Relaxed structures from a DFT study of an O vacancy near the interface of amorphous Al2O3 on amorphous InGa3Zn2O8

They can include metastable forms and reference structures, such as a clean host or a free molecule. Learned potentials proposed many of the starting structures, and made any amorphous part.

A periodic cell (Al52Ga30In10O157Zn20, charge +2), relaxed in HSE06:
269
Lattice="11 0 0 0 11 0 0 0 25.3497" pbc="T T T"
Ga 8.386 3.929 0.218
O 7.881 9.388 0.214
O 0.292 9.914 0.286
In 2.546 3.893 0.41
Zn 7.519 0.321 0.694
Zn 3.618 0.679 0.661
O 5.624 7.192 0.689
Ga 5.554 5.238 0.937
Ga 9.591 9.1 0.921
Ga 3.454 7.326 0.967
O 3.699 5.463 1.122
O 5.803 3.19 1.196
O 8.96 5.484 1.15
In 10.987 6.197 1.226
O 1.528 7.718 1.174
O 8.982 2.861 1.617
O 0.362 1.012 1.735
O 2.984 2.296 1.673
Zn 10.923 2.895 1.655
O 3.275 10.146 1.759
Zn 1.444 9.664 1.899
O 6.267 0.351 2.193
O 8.968 10.54 2.168
O 0.752 4.486 2.331
O 9.864 7.804 2.311
Ga 6.007 2.092 2.609
Zn 8.301 6.438 2.738
O 3.929 7.814 2.734
O 5.98 5.498 2.778
Ga 10.306 0.386 3.099
O 7.226 8.004 3.087
Zn 8.602 3.715 3.247
Ga 5.602 7.271 3.299
Ga 2.78 2.001 3.447
Ga 3.828 9.907 3.468
In 7.263 10 3.466
O 0.346 9.824 3.589
O 4.611 2.535 3.849
O 7.239 2.449 3.943
Zn 4.715 4.58 3.864
O 0.883 6.722 3.898
Ga 10.652 8.082 3.97
Ga 1.22 4.819 4.075
O 2.816 0.356 4.172
Zn 2.747 7.131 4.204
O 9.982 1.76 4.305
O 8.647 5.261 4.3
O 5.391 9.774 4.41
O 1.716 2.946 4.572
O 3.06 5.217 4.661
O 2.907 8.892 4.971
O 5.147 7.192 5.128
Zn 1.543 10.299 5.123
O 8.486 10.649 5.054
Ga 8.268 1.506 5.176
Ga 5.41 2.472 5.552
O 5.826 4.268 5.611
O 9.955 8.006 5.643
Zn 10.663 2.877 5.831
O 0.466 4.669 5.814
Ga 4.549 8.79 5.918
O 6.606 1.236 6.196
In 7.715 5.005 6.16
Zn 4.694 5.86 6.393
O 8.724 2.838 6.468
In 2.361 3.83 6.507
Zn 10.651 6.295 6.56
O 3.965 2.409 6.718
O 0.481 10.252 6.704
In 9.013 9.535 6.756
O 4.42 10.386 6.948
O 6.994 9.169 7.264
Ga 6.178 10.794 7.283
O 0.85 2.434 7.491
O 9.097 5.666 7.471
O 1.212 7.002 7.496
Zn 1.42 0.576 7.704
O 3.548 5.037 7.733
O 6.211 5.968 7.659
O 4.104 7.955 7.696
Ga 0.727 8.691 7.782
O 8.708 0.243 8.344
In 7.907 2.199 8.333
Ga 4.308 1.866 8.425
O 9.99 8.75 8.476
Ga 3.706 9.669 8.571
O 5.996 1.084 8.691
Zn 2.744 6.625 8.699
O 3.019 0.669 8.848
In 6.059 7.758 8.757
Ga 5.311 4.774 8.903
O 1.914 9.445 8.914
O 6.998 3.914 9.031
Zn 8.662 5.021 9.197
Ga 0.25 2.673 9.259
O 9.487 3.073 9.609
O 4.371 3.237 9.632
O 5.232 9.521 9.618
O 0.105 0.864 9.885
O 1.466 3.913 9.899
Ga 9.356 7.869 9.942
O 4.714 6.211 9.973
O 7.623 7.358 10.038
Ga 9.448 10.933 10.013
Zn 1.796 10.98 10.334
Zn 5.967 0.089 10.377
O 9.819 6.147 10.461
O 1.884 6.861 10.626
Ga 2.986 3.329 10.831
O 8.013 0.72 11.1
O 9.757 9.401 11.05
In 0.567 5.381 11.246
O 2.813 9.765 11.357
O 2.44 1.704 11.52
In 9.137 2.589 11.749
Zn 7.906 6.151 11.705
Ga 4.43 6.194 11.792
Ga 2.096 8.211 11.869
O 5.368 0.689 12.104
O 10.935 3.567 12.128
O 3.587 4.51 12.127
O 8.068 4.295 12.238
O 6.094 6.658 12.448
Zn 3.618 0.085 12.503
Ga 7.029 0.582 12.813
Ga 1.101 1.55 12.818
O 10.319 1.105 12.908
O 3.49 7.438 12.861
Ga 9.839 9.064 12.912
O 8.55 7.729 12.964
O 0.584 8.327 13.074
O 0.525 5.681 13.4
Ga 6.808 7.983 13.502
O 1.983 0.086 13.557
O 7.954 1.898 13.689
O 6.942 9.93 13.731
Zn 4.117 3.805 13.849
Al 0.096 4.056 13.9
Al 7.766 3.969 13.952
O 1.381 2.826 14.064
O 5.987 3.977 14.175
Al 0.576 7.105 14.385
O 9.661 10.046 14.504
O 9.487 3.764 14.622
Al 3.721 7.499 14.649
Ga 9.553 1.065 14.678
O 7.657 5.64 14.866
O 4.056 5.722 14.903
O 5.762 7.492 15.008
Al 5.853 5.524 15.128
O 3.445 9.285 15.054
Al 2.112 10.528 15.176
O 2.051 6.954 15.304
O 10.259 7.378 15.522
Al 7.395 10.041 15.453
O 3.201 3.549 15.623
Al 2.407 5.246 15.723
Al 1.536 2.558 15.842
O 0.776 4.377 15.856
O 8.235 0.444 16.013
O 10.664 1.931 16.027
Al 8.649 6.635 15.998
O 8.171 8.533 16.043
O 0.79 9.725 16.045
O 2.419 1.023 16.058
Al 10.08 9.1 16.07
Al 9.866 3.605 16.438
O 5.902 9.779 16.351
Al 4.228 9.462 16.633
O 5.718 4.604 16.773
Al 6.332 8.074 16.898
O 8.089 2.984 16.983
O 9.168 5.206 16.983
Al 4.201 3.815 17.059
O 7.182 6.536 17.226
O 4.415 7.772 17.167
Al 7.404 4.606 17.399
Al 7.989 1.322 17.534
O 2.903 5.226 17.529
O 3.079 10.268 17.58
O 4.368 2.307 17.848
O 1.694 2.647 17.765
Al 1.345 9.675 17.765
Al 2.839 1.107 17.919
O 10.36 9.176 18.064
O 10.47 3.512 18.233
Al 3.129 7.021 18.15
O 1.642 7.987 18.169
O 6.561 0.661 18.326
Al 1.297 4.328 18.405
O 1.064 0.264 18.542
O 9.449 0.885 18.492
Al 0.034 1.823 18.497
O 0.347 5.782 18.534
O 6.934 8.609 18.515
Al 9.638 5.125 18.94
Al 10.989 7.478 18.936
Al 7.498 6.963 19.025
O 7.703 4.875 19.132
O 9.242 6.958 19.088
Al 5.268 1.639 19.271
Al 9.588 10.307 19.329
Al 6.486 10.131 19.444
O 3.553 0.939 19.648
O 4.844 9.399 19.685
O 3.643 6.776 19.774
O 2.047 4.278 20.075
O 6.148 6.508 20.105
O 0.633 1.94 20.204
O 6.149 2.979 20.151
O 8.105 10.145 20.218
Al 1.126 0.195 20.456
Al 6.342 4.763 20.545
O 0.398 7.532 20.648
O 2.225 9.773 20.564
O 5.871 0.537 20.656
O 9.973 4.774 20.659
Al 5.081 7.883 20.661
O 10.588 10.359 20.741
Al 3.893 10.492 20.691
Al 3.099 5.525 20.865
Al 1.433 3.055 21.252
O 4.526 4.625 21.396
Al 6.739 1.881 21.505
Al 0.201 5.881 21.543
Al 1.877 8.197 21.549
O 6.409 8.669 21.598
O 3.728 8.236 21.874
Al 7.767 9.642 21.895
O 8.415 2.393 21.985
O 7.358 4.927 22.046
O 1.949 6.278 21.951
Al 9.052 4.274 22.148
O 1.144 0.452 22.242
O 2.821 2.481 22.242
O 0.524 3.997 22.395
O 4.038 10.964 22.476
Al 10.767 10.22 22.576
Al 4.271 3.415 22.664
O 9.248 9.094 22.7
O 9.921 6.083 22.75
O 7.255 0.145 22.861
O 5.762 2.489 22.856
Al 2.607 0.858 23.039
O 0.952 8.873 23.031
O 5.136 6.437 23.385
Al 8.586 1.405 23.474
Al 6.7 5.794 23.451
Al 9.361 7.512 23.539
Al 4.323 7.941 23.486
Al 5.511 10.836 23.504
O 10.085 0.508 23.86
O 9.367 3.816 23.952
O 7.697 7.143 24.034
Al 0.13 3.983 24.077
O 5.49 9.175 24.131
O 4.135 3.494 24.419
O 2.983 8.036 24.628
O 2.18 0.564 24.682
Al 5.797 2.61 24.767
O 6.716 4.604 24.829
Al 1.15 8.414 24.778
O 5.216 0.875 24.898
O 7.626 1.941 24.873
O 1.004 5.17 25.012
O 10.371 7.729 24.979
O 0.598 2.61 25.076
Al 6.673 8.213 25.051
Al 0.477 0.766 25.223

A periodic cell (Al52Ga30In10O157Zn20, charge +1, net moment 1 μB), relaxed in HSE06:
269
Lattice="11 0 0 0 11 0 0 0 25.3497" pbc="T T T"
Ga 8.387 3.943 0.218
O 7.875 9.384 0.216
O 0.29 9.914 0.279
In 2.543 3.901 0.409
Zn 7.535 0.328 0.698
Zn 3.61 0.683 0.665
O 5.613 7.193 0.679
Ga 5.551 5.246 0.95
Ga 9.588 9.103 0.923
Ga 3.451 7.334 0.978
O 3.695 5.468 1.124
O 8.957 5.497 1.146
O 5.789 3.199 1.194
In 10.985 6.201 1.232
O 1.524 7.725 1.18
O 8.994 2.867 1.6
O 0.351 1.005 1.742
O 2.975 2.301 1.668
Zn 10.937 2.891 1.653
O 3.277 10.135 1.748
Zn 1.436 9.697 1.898
O 8.975 10.557 2.14
O 6.269 0.366 2.186
O 0.749 4.492 2.33
O 9.868 7.813 2.318
Ga 6.027 2.11 2.612
O 3.935 7.817 2.744
O 5.982 5.52 2.787
Zn 8.301 6.428 2.755
Ga 10.284 0.399 3.127
O 7.237 8.008 3.084
Zn 8.665 3.691 3.264
Ga 5.61 7.292 3.331
Ga 2.801 2.013 3.448
Ga 3.837 9.892 3.458
In 7.267 10.012 3.452
O 0.356 9.847 3.596
O 4.627 2.55 3.848
O 7.266 2.467 3.927
Zn 4.74 4.589 3.888
O 0.905 6.733 3.894
Ga 10.68 8.096 3.963
Ga 1.234 4.823 4.073
O 2.846 0.36 4.153
Zn 2.767 7.136 4.235
O 9.98 1.822 4.299
O 8.672 5.252 4.303
O 5.403 9.74 4.386
O 1.738 2.959 4.566
O 3.072 5.223 4.659
O 2.928 8.9 4.988
O 8.566 10.67 4.957
Zn 1.578 10.321 5.126
Ga 8.265 1.517 5.196
O 5.144 7.196 5.153
Ga 5.42 2.46 5.558
O 5.848 4.261 5.622
O 9.996 8.026 5.641
O 0.477 4.69 5.808
Zn 10.645 2.911 5.864
Ga 4.572 8.81 5.942
O 6.588 1.161 6.087
In 7.751 4.969 6.176
Zn 4.738 5.855 6.421
O 8.694 2.86 6.494
In 2.389 3.845 6.503
Zn 10.681 6.317 6.561
O 3.99 2.42 6.733
In 9.05 9.561 6.695
O 0.549 10.269 6.713
O 4.469 10.402 6.96
O 7.034 9.163 7.23
Ga 6.237 10.803 7.305
O 0.9 2.478 7.453
O 9.105 5.737 7.459
O 1.21 7.034 7.537
Zn 1.441 0.612 7.74
O 3.556 5.063 7.733
O 6.239 5.975 7.686
O 4.15 7.992 7.744
Ga 0.774 8.737 7.813
O 8.822 0.261 8.049
Ga 4.372 1.876 8.438
In 7.979 2.187 8.464
O 10.028 8.888 8.539
Ga 3.789 9.731 8.62
O 6.061 1.118 8.663
Zn 2.786 6.658 8.704
In 6.099 7.796 8.762
O 3.074 0.691 8.867
Ga 5.37 4.793 8.947
O 1.99 9.448 8.939
O 7.049 3.945 9.091
Ga 0.305 2.726 9.222
Zn 8.706 5.069 9.19
O 9.58 3.192 9.536
O 4.412 3.253 9.642
O 5.367 9.626 9.621
O 0.199 0.858 9.692
Ga 9.561 10.885 9.739
O 1.529 3.943 9.88
O 4.732 6.225 9.993
O 7.652 7.37 10.042
Ga 9.377 7.918 9.969
Zn 1.838 10.998 10.336
Zn 6.255 0.158 10.469
O 8.18 0.939 10.545
O 9.863 6.204 10.451
O 1.916 6.87 10.637
Ga 3.021 3.334 10.831
O 9.743 9.475 11.033
In 0.585 5.384 11.198
O 2.819 9.776 11.384
O 2.401 1.737 11.535
In 9.036 2.518 11.68
Zn 7.893 6.182 11.726
Ga 4.42 6.203 11.806
Ga 2.087 8.225 11.883
O 10.883 3.534 12.012
O 5.353 0.778 12.058
O 3.584 4.513 12.14
O 8.116 4.322 12.234
Zn 3.61 0.141 12.476
O 6.077 6.679 12.472
Ga 1.073 1.572 12.847
O 10.287 1.129 12.905
O 3.473 7.441 12.877
Ga 9.799 9.117 12.885
O 8.506 7.785 12.951
O 0.547 8.318 13.055
O 0.487 5.647 13.388
Ga 6.752 8.055 13.498
O 1.969 0.115 13.563
Ga 6.325 0.909 13.602
O 7.911 1.957 13.667
Al 10.971 4.021 13.72
O 6.83 9.943 13.806
Zn 4.105 3.784 13.859
Al 7.771 3.969 13.936
O 1.279 2.893 14.096
O 5.981 3.99 14.134
Al 0.54 7.087 14.357
O 9.652 10.053 14.5
Ga 9.488 1.052 14.649
O 9.493 3.81 14.635
Al 3.698 7.483 14.661
O 7.647 5.632 14.87
O 4.038 5.706 14.905
O 5.738 7.478 15.031
Al 5.843 5.528 15.108
O 3.409 9.268 15.072
Al 2.085 10.525 15.175
O 2.015 6.919 15.282
O 10.237 7.363 15.507
Al 7.347 10.013 15.493
O 3.179 3.527 15.62
Al 2.399 5.228 15.74
Al 1.481 2.553 15.872
O 8.192 0.436 16.009
O 10.615 1.924 16.01
Al 8.628 6.629 16.002
O 0.766 9.712 16.048
O 2.376 1.018 16.061
O 8.17 8.528 16.069
Al 10.056 9.088 16.051
O 0.823 4.354 16.152
Al 9.861 3.6 16.448
O 5.87 9.754 16.419
Al 4.192 9.448 16.648
O 5.712 4.581 16.747
Al 6.282 8.042 16.922
O 8.07 2.975 16.976
O 9.149 5.201 16.994
Al 4.195 3.802 17.051
O 7.158 6.521 17.236
O 4.379 7.757 17.18
Al 7.389 4.596 17.392
Al 7.974 1.315 17.534
O 2.936 5.226 17.533
O 3.044 10.261 17.588
O 1.659 2.582 17.808
Al 1.31 9.657 17.77
Al 2.811 1.093 17.927
O 4.346 2.297 17.852
O 10.341 9.153 18.074
Al 3.105 7.004 18.162
O 1.62 7.97 18.173
O 6.548 0.654 18.333
O 10.421 3.486 18.259
Al 1.236 4.328 18.261
O 9.426 0.867 18.498
Al 0.013 1.81 18.535
O 6.906 8.581 18.534
O 1.022 0.23 18.573
O 0.309 5.779 18.552
Al 10.958 7.468 18.947
Al 9.614 5.109 18.955
Al 7.474 6.942 19.036
O 7.673 4.859 19.133
O 9.212 6.944 19.117
Al 5.248 1.624 19.272
Al 9.573 10.29 19.334
Al 6.466 10.117 19.442
O 3.537 0.921 19.653
O 4.825 9.387 19.693
O 3.623 6.779 19.786
O 2.007 4.274 20.017
O 6.122 6.49 20.114
O 0.597 1.91 20.24
O 6.128 2.963 20.155
O 8.085 10.128 20.22
Al 1.099 0.17 20.474
Al 6.314 4.747 20.546
O 2.205 9.755 20.573
O 5.854 0.522 20.66
O 9.941 4.758 20.674
O 0.374 7.524 20.657
Al 5.059 7.869 20.668
Al 3.87 10.476 20.698
Al 3.062 5.496 20.829
O 10.559 10.339 20.759
Al 1.421 3.069 21.214
O 4.495 4.609 21.38
Al 6.72 1.866 21.506
Al 0.185 5.864 21.542
Al 1.862 8.177 21.552
O 6.393 8.651 21.606
O 1.939 6.262 21.937
O 3.713 8.239 21.884
Al 7.749 9.63 21.896
O 8.394 2.385 21.986
O 7.333 4.916 22.049
O 2.798 2.473 22.225
Al 9.022 4.261 22.151
O 1.128 0.414 22.262
O 0.534 4.002 22.387
O 4.021 10.962 22.481
Al 10.749 10.2 22.59
Al 4.247 3.405 22.655
O 9.226 9.085 22.712
O 9.913 6.075 22.76
O 7.239 0.139 22.86
O 5.743 2.485 22.853
Al 2.588 0.857 23.039
O 0.933 8.847 23.037
O 5.12 6.429 23.377
Al 8.57 1.399 23.475
Al 6.684 5.792 23.452
Al 9.352 7.503 23.547
Al 4.314 7.936 23.49
Al 5.494 10.836 23.508
O 10.065 0.501 23.868
O 9.361 3.808 23.945
O 7.685 7.138 24.035
Al 0.126 3.984 24.066
O 5.48 9.174 24.133
O 4.119 3.494 24.41
O 2.977 8.033 24.633
O 2.171 0.572 24.687
Al 5.784 2.613 24.767
O 6.711 4.606 24.831
Al 1.145 8.408 24.785
O 5.2 0.88 24.896
O 7.611 1.94 24.87
O 0.995 5.169 25.01
O 10.361 7.727 24.988
O 0.588 2.609 25.069
Al 6.667 8.214 25.051
Al 0.466 0.767 25.225

A periodic cell (Al52Ga30In10O157Zn20, charge +1, net moment 1 μB), relaxed in HSE06:
269
Lattice="11 0 0 0 11 0 0 0 25.3497" pbc="T T T"
Ga 8.376 3.94 0.218
O 7.87 9.376 0.216
O 0.282 9.906 0.278
In 2.537 3.899 0.405
Zn 7.531 0.318 0.698
Zn 3.594 0.682 0.664
O 5.605 7.192 0.683
Ga 9.582 9.093 0.924
Ga 5.545 5.245 0.95
Ga 3.444 7.334 0.983
O 3.688 5.466 1.123
O 8.945 5.497 1.139
O 5.785 3.193 1.197
In 10.974 6.194 1.223
O 1.515 7.718 1.177
O 8.981 2.863 1.601
O 0.34 1.003 1.735
O 2.968 2.302 1.671
Zn 10.928 2.891 1.652
O 3.273 10.136 1.755
Zn 1.434 9.688 1.895
O 8.971 10.546 2.144
O 6.27 0.36 2.186
O 0.736 4.495 2.337
O 9.867 7.803 2.319
Ga 6.026 2.102 2.615
O 5.977 5.522 2.789
Zn 8.294 6.42 2.755
O 3.929 7.822 2.753
Ga 10.282 0.395 3.123
O 7.234 8.006 3.097
Zn 8.662 3.667 3.277
Ga 5.604 7.294 3.338
Ga 2.803 2.017 3.453
Ga 3.835 9.897 3.467
In 7.268 10.013 3.461
O 0.356 9.845 3.596
O 4.631 2.546 3.857
Zn 4.745 4.582 3.891
O 0.923 6.744 3.909
O 7.254 2.445 3.952
Ga 10.683 8.092 3.961
Ga 1.241 4.834 4.074
O 2.838 0.364 4.155
O 9.978 1.823 4.292
O 8.674 5.241 4.295
Zn 2.782 7.148 4.275
O 5.403 9.77 4.399
O 1.739 2.967 4.567
O 3.083 5.224 4.662
O 2.942 8.919 5.016
O 8.568 10.668 4.97
Zn 1.573 10.323 5.129
Ga 8.278 1.513 5.221
O 5.136 7.225 5.163
Ga 5.452 2.461 5.561
O 5.868 4.269 5.622
O 9.997 8.027 5.637
O 0.495 4.7 5.817
Zn 10.673 2.911 5.851
Ga 4.592 8.851 5.968
O 6.62 1.186 6.162
In 7.772 4.977 6.178
Zn 4.767 5.863 6.416
O 8.726 2.867 6.499
In 2.409 3.855 6.507
Zn 10.71 6.334 6.565
O 4.015 2.435 6.735
In 9.058 9.554 6.704
O 0.558 10.279 6.724
O 4.51 10.431 7.005
O 7.044 9.161 7.256
O 0.921 2.47 7.443
Ga 6.281 10.815 7.391
O 9.125 5.76 7.451
O 1.238 7.06 7.537
O 3.577 5.086 7.728
O 6.255 6.003 7.687
Zn 1.471 0.607 7.754
O 4.171 8.035 7.786
Ga 0.799 8.758 7.834
O 8.8 0.251 8.069
Ga 4.403 1.891 8.438
In 7.981 2.195 8.464
O 10.045 8.892 8.539
O 6.078 1.138 8.734
Zn 2.818 6.687 8.698
Ga 3.821 9.77 8.672
In 6.109 7.821 8.788
O 3.094 0.723 8.888
Ga 5.389 4.815 8.939
O 2.008 9.486 8.96
O 7.069 3.965 9.078
Ga 0.317 2.722 9.205
Zn 8.741 5.067 9.171
O 9.595 3.194 9.524
O 4.428 3.279 9.633
O 0.201 0.859 9.703
O 5.406 9.684 9.678
O 1.537 3.952 9.846
Ga 9.556 10.889 9.759
O 4.757 6.247 9.994
Ga 9.393 7.912 9.958
O 7.664 7.366 10.053
Zn 1.864 0.026 10.367
O 9.906 6.203 10.411
Zn 6.258 0.229 10.619
O 8.196 0.96 10.572
O 1.957 6.906 10.636
Ga 3.017 3.324 10.796
O 9.725 9.462 11.037
In 0.632 5.408 11.177
O 2.883 9.806 11.405
O 2.39 1.746 11.527
In 9.082 2.535 11.66
Zn 7.904 6.161 11.68
Ga 4.409 6.193 11.796
Ga 2.121 8.257 11.895
O 10.919 3.56 11.998
O 3.542 4.518 12.106
O 5.341 1.023 12.167
O 8.143 4.326 12.205
Zn 3.672 0.163 12.524
O 6.076 6.523 12.524
Ga 1.08 1.567 12.849
O 10.287 1.158 12.911
O 3.496 7.441 12.88
Ga 9.762 9.052 12.876
O 8.543 7.655 12.951
O 0.563 8.328 13.053
O 0.58 5.66 13.377
Ga 6.75 7.961 13.469
O 1.978 0.117 13.557
Ga 6.107 1.744 13.707
O 7.954 2.088 13.705
Al 0.033 4.046 13.699
O 6.778 9.753 13.69
Zn 3.939 3.799 13.841
Al 7.874 4.003 13.917
O 5.965 3.798 14.048
O 1.323 2.901 14.086
Al 0.566 7.097 14.357
O 9.621 10.028 14.466
Ga 9.459 1.029 14.629
O 9.566 3.911 14.623
Al 3.72 7.463 14.667
O 4.009 5.636 14.837
O 7.594 5.557 14.865
O 5.7 7.388 15.036
Al 5.801 5.464 15.062
O 3.387 9.252 15.058
Al 2.065 10.503 15.164
O 2.032 6.912 15.307
Al 7.286 9.99 15.328
O 10.227 7.342 15.483
O 3.158 3.505 15.644
Al 2.379 5.216 15.758
O 8.126 0.411 15.928
Al 1.467 2.533 15.872
O 10.595 1.923 15.966
Al 8.608 6.609 15.972
O 8.132 8.498 16.014
Al 10.013 9.068 16.024
O 0.732 9.696 16.027
O 2.352 0.994 16.059
O 0.817 4.339 16.169
Al 9.87 3.604 16.428
O 5.853 9.737 16.351
Al 4.181 9.438 16.628
O 5.7 4.531 16.684
O 8.063 2.954 16.924
Al 6.289 8.034 16.863
O 9.135 5.191 16.976
Al 4.178 3.788 17.063
O 7.14 6.495 17.212
O 4.36 7.746 17.159
Al 7.378 4.575 17.358
Al 7.949 1.281 17.469
O 2.939 5.216 17.535
O 3.024 10.237 17.577
Al 1.283 9.636 17.749
O 1.633 2.557 17.806
Al 2.789 1.067 17.925
O 4.327 2.282 17.856
O 10.314 9.13 18.057
O 10.397 3.465 18.248
Al 3.094 7.005 18.155
O 1.596 7.952 18.165
O 6.528 0.641 18.303
Al 1.212 4.304 18.265
O 9.401 0.837 18.448
Al 10.986 1.788 18.53
O 6.888 8.573 18.49
O 1 0.207 18.563
O 0.286 5.758 18.55
Al 9.586 5.091 18.947
Al 10.934 7.449 18.936
Al 7.449 6.935 19.002
O 7.651 4.825 19.105
O 9.186 6.924 19.107
Al 5.235 1.605 19.265
Al 9.551 10.27 19.314
Al 6.452 10.104 19.404
O 3.521 0.896 19.646
O 4.82 9.368 19.69
O 3.605 6.769 19.781
O 1.99 4.253 20.01
O 6.107 6.473 20.088
O 0.575 1.892 20.232
O 6.108 2.948 20.151
O 8.063 10.1 20.2
Al 1.082 0.149 20.464
Al 6.304 4.732 20.531
O 5.85 0.507 20.642
O 0.352 7.512 20.648
O 2.188 9.735 20.566
O 9.917 4.744 20.668
Al 5.049 7.849 20.664
O 10.534 10.331 20.744
Al 3.855 10.451 20.693
Al 3.045 5.481 20.819
Al 1.402 3.05 21.21
O 4.478 4.599 21.374
Al 6.705 1.85 21.499
Al 0.163 5.853 21.53
Al 1.845 8.159 21.544
O 6.382 8.611 21.614
O 1.918 6.247 21.925
O 3.699 8.225 21.879
Al 7.728 9.61 21.881
O 8.378 2.373 21.983
O 7.316 4.907 22.04
Al 9.005 4.247 22.148
O 2.782 2.46 22.22
O 1.115 0.398 22.251
O 0.512 3.986 22.379
O 4.01 10.949 22.473
Al 4.234 3.393 22.649
Al 10.731 10.187 22.579
O 9.209 9.074 22.702
O 7.223 0.124 22.847
O 5.729 2.47 22.848
O 9.898 6.066 22.754
Al 2.575 0.842 23.03
O 0.917 8.834 23.03
Al 6.67 5.784 23.446
O 5.105 6.418 23.381
Al 8.553 1.381 23.469
Al 9.339 7.495 23.542
Al 4.304 7.93 23.486
Al 5.481 10.829 23.507
O 10.053 0.488 23.861
O 9.345 3.803 23.944
O 7.673 7.128 24.034
Al 0.112 3.974 24.061
O 5.471 9.168 24.131
O 4.109 3.485 24.406
O 2.969 8.031 24.633
O 2.159 0.564 24.68
Al 5.774 2.605 24.765
O 6.698 4.598 24.828
Al 1.136 8.402 24.78
O 5.184 0.874 24.895
O 7.599 1.926 24.865
O 0.985 5.159 25.005
O 10.351 7.72 24.983
Al 6.659 8.208 25.049
O 0.574 2.602 25.066
Al 0.453 0.76 25.22
